Relaxed structures from a DFT study of these cases:
- a 2-atom Bi cluster on bare α-Al2O3(0001)
- a single Bi adatom on bare α-Al2O3(0001)
- a 3-atom Bi cluster on bare α-Al2O3(0001)
- a 4-atom Bi cluster on bare α-Al2O3(0001)
- a 5-atom Bi cluster on bare α-Al2O3(0001)
- a 6-atom Bi cluster on bare α-Al2O3(0001)

They can include metastable forms and reference structures, such as a clean host or a free molecule. Learned potentials proposed many of the starting structures, and made any amorphous part.

A slab (Al56Bi3O84, net moment 1 μB), relaxed in rev-vdW-DF2 with the first 35 atoms held:
143
Lattice="12.5758 0 0 -6.2879 10.891 0 0 0 25.3" pbc="T T F"
Al 0.001 0 2
Al 8.085 1.556 2
Al 3.594 3.112 2
Al -0.897 4.668 2
Al 7.187 6.224 2
Al 2.696 7.78 2
Al -1.796 9.336 2
O 11.002 0.59 2.137
O 1.299 1.069 2.137
O 3.871 1.453 2.137
O 6.511 2.146 2.137
O 9.383 2.625 2.137
O -0.621 3.009 2.137
O 2.019 3.702 2.137
O 4.892 4.181 2.137
O 7.464 4.565 2.137
O -2.472 5.258 2.137
O 0.401 5.737 2.137
O 2.972 6.121 2.137
O 5.612 6.814 2.137
O -4.091 7.293 2.137
O -1.519 7.677 2.137
O 1.121 8.369 2.137
O 3.994 8.848 2.137
O 6.565 9.233 2.137
O -3.37 9.925 2.137
O -0.498 10.404 2.137
O 2.074 10.789 2.137
Al 5.39 1.038 3.002
Al 0.899 2.593 3.002
Al 8.984 4.149 3.002
Al 4.492 5.705 3.002
Al 0.001 7.261 3.002
Al -4.49 8.817 3.002
Al 3.594 10.373 3.002
Al 2.694 0.523 3.307
Al 10.779 2.072 3.304
Al 6.287 3.629 3.306
Al 1.8 5.179 3.303
Al -2.7 6.742 3.303
Al 5.394 8.3 3.306
Al 0.904 9.861 3.297
O 4.267 0.071 4.293
O 6.786 0.555 4.286
O 9.597 0.93 4.289
O -0.212 1.627 4.3
O 2.293 2.124 4.297
O 5.1 2.495 4.298
O 7.87 3.178 4.29
O 10.383 3.668 4.295
O 0.605 4.068 4.321
O 3.376 4.732 4.301
O 5.896 5.227 4.305
O 8.7 5.605 4.302
O -1.112 6.282 4.308
O 1.407 6.787 4.299
O 4.217 7.155 4.297
O 6.979 7.841 4.307
O -3.069 8.33 4.324
O -0.296 8.709 4.297
O 2.472 9.38 4.304
O 4.996 9.888 4.305
O -4.771 10.266 4.309
Al 0.004 0.007 5.209
Al 8.081 1.554 5.183
Al 3.589 3.111 5.21
Al -0.927 4.651 5.22
Al 7.191 6.22 5.21
Al 2.727 7.767 5.2
Al -1.8 9.373 5.204
Al 0.005 7.263 5.505
Al 5.386 1.056 5.645
Al 0.904 2.595 5.629
Al 8.97 4.14 5.624
Al 4.504 5.694 5.626
Al -4.491 8.812 5.633
Al 3.603 10.375 5.637
O 8.356 0.096 6.462
O 11.197 0.486 6.49
O 1.124 0.975 6.528
O 3.858 1.666 6.496
O 6.703 2.048 6.477
O 9.204 2.52 6.5
O -0.611 3.233 6.527
O 2.19 3.6 6.528
O 4.712 4.079 6.524
O 7.466 4.769 6.523
O -2.305 5.132 6.514
O 2.99 6.326 6.51
O 5.784 6.708 6.53
O 8.313 7.192 6.535
O 1.238 8.239 6.548
O 3.781 8.74 6.524
O 6.569 9.432 6.531
O -3.177 9.796 6.528
O -0.693 10.284 6.476
O 0.224 5.733 6.584
O -1.413 7.831 6.617
Al 0.892 9.912 7.439
Al 2.719 0.526 7.546
Al 10.762 2.045 7.514
Al 6.282 3.594 7.535
Al 5.376 8.313 7.549
Al 1.831 5.17 7.562
Al -2.716 6.714 7.577
Al 8.073 1.538 7.777
Al 3.623 3.08 7.823
Al 7.171 6.216 7.812
Al 2.715 7.776 7.813
Al 6.266 10.883 7.816
Al -0.927 4.633 7.857
Al -1.792 9.382 7.852
Al -0.027 7.201 8.099
O 6.929 0.433 8.594
O 9.596 1.095 8.616
O 1.552 6.692 8.641
O 4.135 0.008 8.69
O -0.415 1.517 8.694
O 2.482 1.997 8.705
O 5.133 2.649 8.672
O 7.679 3.049 8.688
O 10.535 3.522 8.708
O 0.623 4.24 8.687
O 3.205 4.616 8.708
O 6.073 5.096 8.7
O 8.684 5.797 8.714
O -1.307 6.181 8.666
O 4.21 7.361 8.717
O 6.776 7.745 8.7
O -2.909 8.238 8.7
O -0.218 8.877 8.664
O 2.286 9.327 8.704
O 5.118 9.794 8.687
O -4.771 10.479 8.692
Al 0.899 2.578 8.849
Al 8.963 4.131 8.886
Al 4.5 5.694 8.876
Al -4.494 8.816 8.866
Al 3.594 10.404 9.232
Al 5.431 1.041 9.252
Bi 1.016 8.971 10.791
Bi 9.067 0.383 11.916
Bi 6.058 0.48 12.006

A slab (Al56Bi3O84, net moment 1 μB), relaxed in PBEsol with the first 35 atoms held:
143
Lattice="12.5758 0 0 -6.2879 10.891 0 0 0 25.3" pbc="T T F"
Al 0.001 0 2
Al 8.085 1.556 2
Al 3.594 3.112 2
Al -0.897 4.668 2
Al 7.187 6.224 2
Al 2.696 7.78 2
Al -1.796 9.336 2
O 11.002 0.59 2.137
O 1.299 1.069 2.137
O 3.871 1.453 2.137
O 6.511 2.146 2.137
O 9.383 2.625 2.137
O -0.621 3.009 2.137
O 2.019 3.702 2.137
O 4.892 4.181 2.137
O 7.464 4.565 2.137
O -2.472 5.258 2.137
O 0.401 5.737 2.137
O 2.972 6.121 2.137
O 5.612 6.814 2.137
O -4.091 7.293 2.137
O -1.519 7.677 2.137
O 1.121 8.369 2.137
O 3.994 8.848 2.137
O 6.565 9.233 2.137
O -3.37 9.925 2.137
O -0.498 10.404 2.137
O 2.074 10.789 2.137
Al 5.39 1.038 3.002
Al 0.899 2.593 3.002
Al 8.984 4.149 3.002
Al 4.492 5.705 3.002
Al 0.001 7.261 3.002
Al -4.49 8.817 3.002
Al 3.594 10.373 3.002
Al 2.695 0.519 3.296
Al 10.78 2.073 3.296
Al 6.289 3.631 3.295
Al 1.798 5.187 3.295
Al -2.695 6.742 3.295
Al 5.39 8.3 3.296
Al 0.901 9.854 3.295
O 4.274 0.063 4.294
O 6.785 0.561 4.286
O 9.597 0.935 4.287
O -0.21 1.623 4.286
O 2.303 2.115 4.293
O 5.103 2.49 4.292
O 7.866 3.174 4.293
O 10.384 3.671 4.292
O 0.614 4.048 4.294
O 3.377 4.731 4.291
O 5.894 5.225 4.292
O 8.697 5.601 4.292
O -1.114 6.288 4.293
O 1.402 6.783 4.291
O 4.208 7.152 4.284
O 6.972 7.842 4.292
O -3.088 8.338 4.295
O -0.287 8.715 4.294
O 2.477 9.399 4.288
O 4.996 9.893 4.288
O -4.775 10.27 4.293
Al -0.003 0.004 5.187
Al 8.087 1.55 5.185
Al 3.594 3.115 5.192
Al -0.899 4.667 5.192
Al 7.186 6.223 5.191
Al 2.703 7.781 5.183
Al -1.798 9.336 5.194
Al 5.39 1.039 5.587
Al 0.899 2.593 5.594
Al 8.982 4.146 5.596
Al 4.493 5.707 5.596
Al 0.004 7.261 5.588
Al -4.494 8.818 5.595
Al 3.596 10.373 5.622
O 8.352 0.113 6.466
O 11.194 0.49 6.47
O 1.117 0.982 6.503
O 3.889 1.654 6.507
O 6.67 2.025 6.513
O 9.197 2.531 6.495
O -0.606 3.212 6.503
O 2.191 3.588 6.5
O 4.707 4.09 6.497
O 7.476 4.77 6.499
O -2.301 5.142 6.498
O 0.216 5.651 6.503
O 2.985 6.324 6.496
O 5.783 6.701 6.501
O 8.302 7.202 6.501
O -1.497 7.883 6.51
O 1.288 8.256 6.498
O 3.811 8.733 6.469
O 6.578 9.438 6.5
O -3.199 9.808 6.502
O -0.68 10.32 6.51
Al 2.686 0.517 7.508
Al 10.774 2.052 7.503
Al 6.291 3.631 7.506
Al 1.801 5.193 7.505
Al -2.697 6.739 7.507
Al 5.375 8.313 7.505
Al 0.924 9.86 7.486
Al 8.104 1.54 7.779
Al 3.592 3.117 7.786
Al -0.902 4.659 7.786
Al 7.182 6.229 7.785
Al 2.711 7.796 7.774
Al -1.791 9.336 7.793
Al 6.264 10.888 7.781
O 9.616 1.115 8.63
O 2.32 9.328 8.621
O 5.141 9.787 8.639
O 6.976 0.438 8.671
Al 5.388 1.046 8.657
O -0.41 1.517 8.671
O 2.482 2 8.658
Al 0.898 2.594 8.72
O 5.114 2.715 8.658
O 7.681 3.063 8.654
O -2.014 3.543 8.656
Al 8.981 4.145 8.739
O 0.624 4.265 8.655
O 3.185 4.636 8.659
O 6.076 5.11 8.66
Al 4.493 5.708 8.742
O 8.704 5.815 8.657
O -1.309 6.184 8.655
O 1.594 6.68 8.651
Al 0.002 7.255 8.682
O 4.216 7.377 8.665
O 6.771 7.75 8.657
O -2.908 8.222 8.66
Al -4.493 8.819 8.725
O -0.259 8.934 8.667
O -4.781 10.486 8.657
O -2.206 10.856 8.659
Al 3.599 10.38 9.122
Bi 1.527 10.075 11.469
Bi 4.498 10.8 11.962
Bi 2.594 10.507 14.072

A slab (Al56Bi3O84, net moment 1 μB), relaxed in rev-vdW-DF2 with the first 35 atoms held:
143
Lattice="12.5758 0 0 -6.2879 10.891 0 0 0 25.3" pbc="T T F"
Al 0.001 0 2
Al 8.085 1.556 2
Al 3.594 3.112 2
Al -0.897 4.668 2
Al 7.187 6.224 2
Al 2.696 7.78 2
Al -1.796 9.336 2
O 11.002 0.59 2.137
O 1.299 1.069 2.137
O 3.871 1.453 2.137
O 6.511 2.146 2.137
O 9.383 2.625 2.137
O -0.621 3.009 2.137
O 2.019 3.702 2.137
O 4.892 4.181 2.137
O 7.464 4.565 2.137
O -2.472 5.258 2.137
O 0.401 5.737 2.137
O 2.972 6.121 2.137
O 5.612 6.814 2.137
O -4.091 7.293 2.137
O -1.519 7.677 2.137
O 1.121 8.369 2.137
O 3.994 8.848 2.137
O 6.565 9.233 2.137
O -3.37 9.925 2.137
O -0.498 10.404 2.137
O 2.074 10.789 2.137
Al 5.39 1.038 3.002
Al 0.899 2.593 3.002
Al 8.984 4.149 3.002
Al 4.492 5.705 3.002
Al 0.001 7.261 3.002
Al -4.49 8.817 3.002
Al 3.594 10.373 3.002
Al 2.695 0.519 3.304
Al 10.78 2.073 3.303
Al 6.289 3.631 3.303
Al 1.798 5.187 3.303
Al -2.695 6.742 3.303
Al 5.39 8.3 3.303
Al 0.901 9.854 3.303
O 4.274 0.063 4.304
O 6.786 0.561 4.297
O 9.597 0.936 4.296
O -0.212 1.623 4.296
O 2.303 2.115 4.303
O 5.103 2.491 4.302
O 7.866 3.173 4.303
O 10.385 3.671 4.301
O 0.613 4.049 4.303
O 3.376 4.73 4.3
O 5.895 5.225 4.301
O 8.697 5.602 4.301
O -1.115 6.287 4.303
O 1.402 6.783 4.301
O 4.208 7.153 4.295
O 6.971 7.842 4.301
O -3.088 8.337 4.303
O -0.288 8.716 4.304
O 2.476 9.398 4.297
O 4.997 9.893 4.297
O -4.776 10.271 4.302
Al -0.003 0.003 5.198
Al 8.087 1.55 5.196
Al 3.594 3.115 5.202
Al -0.899 4.667 5.202
Al 7.186 6.223 5.202
Al 2.702 7.781 5.195
Al -1.798 9.336 5.204
Al 5.39 1.039 5.608
Al 0.899 2.593 5.614
Al 8.982 4.146 5.615
Al 4.493 5.707 5.615
Al 0.003 7.261 5.609
Al -4.494 8.817 5.615
Al 3.597 10.372 5.637
O 8.354 0.112 6.489
O 11.192 0.489 6.493
O 1.119 0.978 6.521
O 3.884 1.655 6.525
O 6.674 2.03 6.529
O 9.2 2.529 6.512
O -0.61 3.212 6.521
O 2.193 3.592 6.518
O 4.709 4.087 6.515
O 7.472 4.77 6.517
O -2.3 5.145 6.516
O 0.218 5.647 6.521
O 2.982 6.325 6.515
O 5.785 6.704 6.519
O 8.304 7.199 6.519
O -1.502 7.882 6.528
O 1.29 8.258 6.515
O 3.811 8.735 6.492
O 6.575 9.438 6.516
O -3.197 9.812 6.52
O -0.679 10.316 6.527
Al 2.687 0.518 7.522
Al 10.775 2.055 7.519
Al 6.291 3.632 7.521
Al 1.801 5.193 7.519
Al -2.697 6.738 7.522
Al 5.378 8.311 7.52
Al 0.921 9.858 7.499
Al 8.103 1.543 7.798
Al 3.592 3.118 7.805
Al -0.902 4.659 7.805
Al 7.183 6.228 7.805
Al 2.709 7.795 7.795
Al -1.792 9.335 7.811
Al 6.268 10.888 7.8
O 2.319 9.329 8.647
O 6.973 0.441 8.697
O 9.614 1.114 8.655
O -0.405 1.518 8.698
O 2.48 2.002 8.687
O 5.112 2.715 8.687
O 7.683 3.066 8.685
O -2.015 3.548 8.688
O 0.623 4.262 8.685
O 3.188 4.638 8.687
O 6.073 5.113 8.688
O 8.703 5.81 8.685
O -1.307 6.183 8.685
O 1.591 6.68 8.682
O 4.214 7.373 8.694
O 6.777 7.748 8.688
O -2.91 8.224 8.69
O -0.263 8.93 8.698
O 5.144 9.788 8.662
O -4.779 10.483 8.688
O -2.204 10.855 8.69
Al 5.386 1.047 8.764
Al 0.899 2.595 8.821
Al 8.981 4.144 8.838
Al 4.493 5.708 8.84
Al 0.001 7.254 8.786
Al -4.493 8.818 8.826
Al 3.601 10.379 9.145
Bi 1.521 10.061 11.5
Bi 4.528 10.822 11.964
Bi 2.624 10.523 14.111

A slab (Al56Bi4O84), relaxed in r2SCAN+rVV10 with the first 35 atoms held:
144
Lattice="12.5758 0 0 -6.2879 10.891 0 0 0 25.3" pbc="T T F"
Al 0.001 0 2
Al 8.085 1.556 2
Al 3.594 3.112 2
Al -0.897 4.668 2
Al 7.187 6.224 2
Al 2.696 7.78 2
Al -1.796 9.336 2
O 11.002 0.59 2.137
O 1.299 1.069 2.137
O 3.871 1.453 2.137
O 6.511 2.146 2.137
O 9.383 2.625 2.137
O -0.621 3.009 2.137
O 2.019 3.702 2.137
O 4.892 4.181 2.137
O 7.464 4.565 2.137
O -2.472 5.258 2.137
O 0.401 5.737 2.137
O 2.972 6.121 2.137
O 5.612 6.814 2.137
O -4.091 7.293 2.137
O -1.519 7.677 2.137
O 1.121 8.369 2.137
O 3.994 8.848 2.137
O 6.565 9.233 2.137
O -3.37 9.925 2.137
O -0.498 10.404 2.137
O 2.074 10.789 2.137
Al 5.39 1.038 3.002
Al 0.899 2.593 3.002
Al 8.984 4.149 3.002
Al 4.492 5.705 3.002
Al 0.001 7.261 3.002
Al -4.49 8.817 3.002
Al 3.594 10.373 3.002
Al 2.692 0.519 3.283
Al 10.784 2.071 3.282
Al 6.287 3.627 3.28
Al 1.794 5.187 3.279
Al -2.689 6.745 3.28
Al 5.394 8.304 3.282
Al 0.897 9.855 3.283
O 4.273 0.064 4.277
O 6.787 0.566 4.274
O 9.586 0.951 4.295
O -0.216 1.614 4.272
O 2.3 2.11 4.269
O 5.099 2.505 4.291
O 7.875 3.173 4.283
O 10.382 3.683 4.273
O 0.621 4.048 4.265
O 3.396 4.728 4.277
O 5.91 5.231 4.296
O 8.696 5.6 4.284
O -1.114 6.277 4.282
O 1.416 6.783 4.29
O 4.203 7.154 4.286
O 6.96 7.829 4.292
O -3.095 8.336 4.276
O -0.287 8.706 4.286
O 2.478 9.408 4.278
O 4.992 9.9 4.277
O -4.785 10.257 4.274
Al 0.002 0.001 5.184
Al 8.062 1.554 5.191
Al 3.573 3.097 5.185
Al -0.871 4.656 5.163
Al 7.206 6.227 5.209
Al 2.696 7.805 5.184
Al -1.805 9.334 5.174
Al 9.002 4.152 5.519
Al 4.492 5.701 5.509
Al 5.38 1.037 5.591
Al 0.899 2.576 5.616
Al -0.003 7.264 5.614
Al -4.5 8.825 5.591
Al 3.6 10.388 5.592
O 1.12 0.943 6.447
O -0.628 3.228 6.419
O 2.221 3.592 6.424
O 8.372 0.12 6.482
O 11.178 0.485 6.479
O 3.882 1.676 6.48
O 6.681 2.029 6.474
O 9.209 2.606 6.543
O 4.715 4.163 6.548
O 7.546 4.744 6.521
O -2.317 5.141 6.52
O 0.212 5.646 6.471
O 3.015 6.294 6.524
O 5.74 6.658 6.532
O 8.28 7.2 6.483
O -1.535 7.865 6.465
O 1.326 8.235 6.482
O 3.804 8.764 6.472
O 6.566 9.432 6.484
O -3.201 9.807 6.483
O -0.685 10.304 6.455
Al 1.774 5.134 7.444
Al 2.674 0.537 7.497
Al 10.843 2.076 7.512
Al 6.288 3.599 7.544
Al -2.681 6.756 7.486
Al 5.386 8.328 7.51
Al 0.889 9.839 7.472
Al -0.839 4.648 7.737
Al -1.79 9.328 7.742
Al 0.018 0.031 7.771
Al 8.08 1.532 7.792
Al 3.537 3.088 7.8
Al 7.216 6.226 7.832
Al 2.679 7.785 7.782
Al 8.982 4.113 8.241
Al 4.523 5.695 8.187
O 0.664 4.184 8.521
O -0.267 8.89 8.535
O 6.95 0.428 8.631
O 9.619 1.138 8.626
O -0.355 1.552 8.607
O 2.414 2.002 8.62
O 5.083 2.674 8.635
O 7.687 3.062 8.619
O -2 3.583 8.6
O 3.19 4.668 8.594
O 6.075 5.106 8.607
O 8.764 5.786 8.601
O 4.213 7.346 8.585
O 6.802 7.762 8.639
O -2.896 8.213 8.642
O 2.297 9.307 8.642
O 5.177 9.8 8.637
O -4.762 10.47 8.635
O -2.201 10.847 8.619
O -1.217 6.157 8.738
O 1.55 6.657 8.724
Al 5.379 1.022 8.816
Al -4.47 8.822 8.79
Al 3.601 10.375 8.802
Al 0.89 2.599 9.226
Al -0.004 7.361 9.242
Bi -1.679 5.327 11.029
Bi 2.285 5.926 10.967
Bi 0.637 3.564 11.797
Bi 0.001 7.601 11.984

A slab (Al56Bi4O84), relaxed in r2SCAN+rVV10 with the first 35 atoms held:
144
Lattice="12.5758 0 0 -6.2879 10.891 0 0 0 25.3" pbc="T T F"
Al 0.001 0 2
Al 8.085 1.556 2
Al 3.594 3.112 2
Al -0.897 4.668 2
Al 7.187 6.224 2
Al 2.696 7.78 2
Al -1.796 9.336 2
O 11.002 0.59 2.137
O 1.299 1.069 2.137
O 3.871 1.453 2.137
O 6.511 2.146 2.137
O 9.383 2.625 2.137
O -0.621 3.009 2.137
O 2.019 3.702 2.137
O 4.892 4.181 2.137
O 7.464 4.565 2.137
O -2.472 5.258 2.137
O 0.401 5.737 2.137
O 2.972 6.121 2.137
O 5.612 6.814 2.137
O -4.091 7.293 2.137
O -1.519 7.677 2.137
O 1.121 8.369 2.137
O 3.994 8.848 2.137
O 6.565 9.233 2.137
O -3.37 9.925 2.137
O -0.498 10.404 2.137
O 2.074 10.789 2.137
Al 5.39 1.038 3.002
Al 0.899 2.593 3.002
Al 8.984 4.149 3.002
Al 4.492 5.705 3.002
Al 0.001 7.261 3.002
Al -4.49 8.817 3.002
Al 3.594 10.373 3.002
Al 2.695 0.522 3.29
Al 10.786 2.068 3.281
Al 6.279 3.63 3.283
Al 1.802 5.187 3.285
Al -2.688 6.75 3.279
Al 5.389 8.302 3.284
Al 0.896 9.849 3.287
O 4.275 0.056 4.289
O 6.785 0.549 4.281
O 9.584 0.958 4.303
O -0.219 1.622 4.279
O 2.304 2.113 4.278
O 5.106 2.486 4.282
O 7.876 3.164 4.288
O 10.383 3.686 4.275
O 0.621 4.043 4.271
O 3.397 4.73 4.272
O 5.918 5.224 4.298
O 8.688 5.601 4.288
O -1.134 6.271 4.288
O 1.397 6.781 4.278
O 4.213 7.159 4.279
O 6.968 7.85 4.277
O -3.095 8.339 4.279
O -0.296 8.707 4.282
O 2.486 9.408 4.277
O 4.995 9.909 4.282
O -4.779 10.266 4.279
Al 0.009 0.008 5.183
Al 8.048 1.531 5.189
Al 3.594 3.112 5.183
Al -0.859 4.655 5.162
Al 7.182 6.262 5.184
Al 2.696 7.78 5.171
Al -1.805 9.328 5.188
Al 8.987 4.148 5.462
Al 5.373 1.022 5.6
Al 0.911 2.591 5.627
Al 4.495 5.695 5.593
Al 0.002 7.272 5.619
Al -4.492 8.839 5.588
Al 3.596 10.378 5.588
O -0.643 3.235 6.443
O 2.218 3.607 6.441
O 1.318 8.279 6.439
O 8.386 0.134 6.497
O 11.175 0.49 6.482
O 1.111 0.955 6.458
O 3.877 1.654 6.487
O 6.685 2.015 6.475
O 4.723 4.079 6.486
O 0.161 5.636 6.458
O 2.988 6.327 6.456
O 5.81 6.686 6.48
O 8.29 7.206 6.469
O -1.536 7.873 6.467
O 3.82 8.765 6.477
O 6.578 9.441 6.489
O -3.203 9.806 6.5
O -0.682 10.29 6.492
O 9.221 2.644 6.563
O 7.558 4.72 6.551
O -2.383 5.099 6.57
Al 2.683 0.54 7.504
Al 10.85 2.063 7.468
Al 6.247 3.597 7.529
Al 1.786 5.179 7.474
Al -2.701 6.779 7.455
Al 5.387 8.318 7.478
Al 0.881 9.805 7.506
Al 2.673 7.767 7.74
Al 0.021 0.052 7.782
Al 8.061 1.533 7.804
Al 3.547 3.104 7.773
Al -0.846 4.685 7.764
Al 7.169 6.244 7.798
Al -1.767 9.31 7.784
Al 8.933 4.146 7.986
O 0.64 4.214 8.546
O 1.541 6.667 8.535
O 6.944 0.422 8.65
O 9.625 1.145 8.627
O -0.357 1.593 8.614
O 2.422 2.015 8.609
O 5.083 2.676 8.644
O 7.693 3.089 8.59
O -2.063 3.59 8.636
O 3.187 4.64 8.626
O 6.047 5.122 8.628
O 8.728 5.784 8.573
O 4.211 7.371 8.607
O 6.784 7.762 8.643
O -2.931 8.219 8.637
O -0.264 8.828 8.62
O 2.3 9.298 8.621
O 5.183 9.806 8.625
O -4.769 10.495 8.649
O -2.199 10.835 8.643
O -1.305 6.209 8.702
Al 5.371 1.022 8.818
Al 4.472 5.713 8.794
Al -4.501 8.843 8.755
Al 3.599 10.364 8.753
Al 0.922 2.642 9.236
Al 0.088 7.24 9.263
Bi 10.331 3.151 10.883
Bi -2.456 6.212 10.873
Bi 0.522 3.431 11.9
Bi 0.268 6.509 11.984

A slab (Al56Bi4O84), relaxed in r2SCAN+rVV10 with the first 35 atoms held:
144
Lattice="12.5758 0 0 -6.2879 10.891 0 0 0 25.3" pbc="T T F"
Al 0.001 0 2
Al 8.085 1.556 2
Al 3.594 3.112 2
Al -0.897 4.668 2
Al 7.187 6.224 2
Al 2.696 7.78 2
Al -1.796 9.336 2
O 11.002 0.59 2.137
O 1.299 1.069 2.137
O 3.871 1.453 2.137
O 6.511 2.146 2.137
O 9.383 2.625 2.137
O -0.621 3.009 2.137
O 2.019 3.702 2.137
O 4.892 4.181 2.137
O 7.464 4.565 2.137
O -2.472 5.258 2.137
O 0.401 5.737 2.137
O 2.972 6.121 2.137
O 5.612 6.814 2.137
O -4.091 7.293 2.137
O -1.519 7.677 2.137
O 1.121 8.369 2.137
O 3.994 8.848 2.137
O 6.565 9.233 2.137
O -3.37 9.925 2.137
O -0.498 10.404 2.137
O 2.074 10.789 2.137
Al 5.39 1.038 3.002
Al 0.899 2.593 3.002
Al 8.984 4.149 3.002
Al 4.492 5.705 3.002
Al 0.001 7.261 3.002
Al -4.49 8.817 3.002
Al 3.594 10.373 3.002
Al 2.69 0.518 3.284
Al 10.783 2.075 3.286
Al 6.293 3.636 3.28
Al 1.798 5.19 3.284
Al -2.696 6.74 3.285
Al 5.389 8.297 3.287
Al 0.901 9.848 3.284
O 4.282 0.058 4.286
O 6.795 0.567 4.287
O 9.601 0.933 4.28
O -0.205 1.615 4.281
O 2.318 2.111 4.298
O 5.096 2.481 4.279
O 7.862 3.161 4.292
O 10.381 3.669 4.288
O 0.617 4.045 4.28
O 3.372 4.737 4.271
O 5.892 5.221 4.27
O 8.693 5.595 4.276
O -1.112 6.292 4.28
O 1.392 6.795 4.276
O 4.201 7.161 4.276
O 6.979 7.844 4.276
O -3.093 8.334 4.283
O -0.296 8.733 4.298
O 2.478 9.4 4.28
O 4.997 9.897 4.282
O -4.775 10.269 4.281
Al 8.111 1.546 5.184
Al 3.593 3.144 5.181
Al -0.893 4.673 5.172
Al 7.179 6.218 5.155
Al 2.691 7.779 5.182
Al -1.823 9.325 5.191
Al -6.281 10.886 5.181
Al 5.394 1.042 5.496
Al 0.905 2.589 5.591
Al 8.988 4.149 5.612
Al 4.484 5.721 5.615
Al 0.006 7.269 5.591
Al -4.5 8.803 5.598
Al 3.6 10.363 5.589
O 4.693 4.065 6.429
O 5.81 6.717 6.426
O 8.383 0.107 6.478
O 11.173 0.479 6.484
O 1.122 0.968 6.488
O 6.639 2.024 6.529
O 9.16 2.518 6.492
O -0.609 3.217 6.46
O 2.209 3.573 6.482
O 7.476 4.761 6.472
O -2.298 5.167 6.466
O 0.215 5.651 6.485
O 2.956 6.34 6.45
O 8.309 7.167 6.486
O -1.505 7.902 6.488
O 1.289 8.269 6.487
O 3.808 8.754 6.479
O 6.572 9.436 6.481
O -3.201 9.796 6.474
O -0.679 10.394 6.545
O 3.963 1.611 6.559
Al 6.252 3.685 7.431
Al 2.676 0.499 7.522
Al 10.776 2.083 7.472
Al 1.825 5.195 7.495
Al -2.705 6.728 7.468
Al 5.378 8.265 7.477
Al 0.926 9.845 7.517
Al -0.904 4.667 7.74
Al 7.158 6.197 7.72
Al 8.099 1.564 7.782
Al 3.6 3.16 7.803
Al 2.718 7.753 7.771
Al -1.821 9.315 7.798
Al 6.279 10.882 7.761
Al 5.36 1.004 8.125
O -2.039 3.561 8.542
O 6.003 5.121 8.519
O 6.944 0.469 8.591
O -0.402 1.525 8.621
O 2.471 2.019 8.627
O 5.154 2.674 8.593
O 0.617 4.256 8.615
O 3.226 4.681 8.616
O -1.325 6.184 8.631
O 1.571 6.671 8.634
O 4.232 7.321 8.593
O 6.796 7.726 8.608
O -2.946 8.195 8.626
O -0.282 8.904 8.626
O 2.309 9.291 8.639
O 5.172 9.767 8.631
O -4.787 10.466 8.649
O -2.209 10.851 8.608
O 9.606 1.138 8.651
O 7.687 3.108 8.744
O 8.64 5.766 8.736
Al 0.893 2.599 8.778
Al -0.008 7.245 8.759
Al 3.602 10.365 8.776
Al -4.507 8.815 8.855
Al 9.081 4.121 9.22
Al 4.505 5.716 9.193
Bi 6.659 2.768 10.875
Bi 8.065 6.475 11.127
Bi 5.384 5.361 11.789
Bi 9.26 3.914 11.977
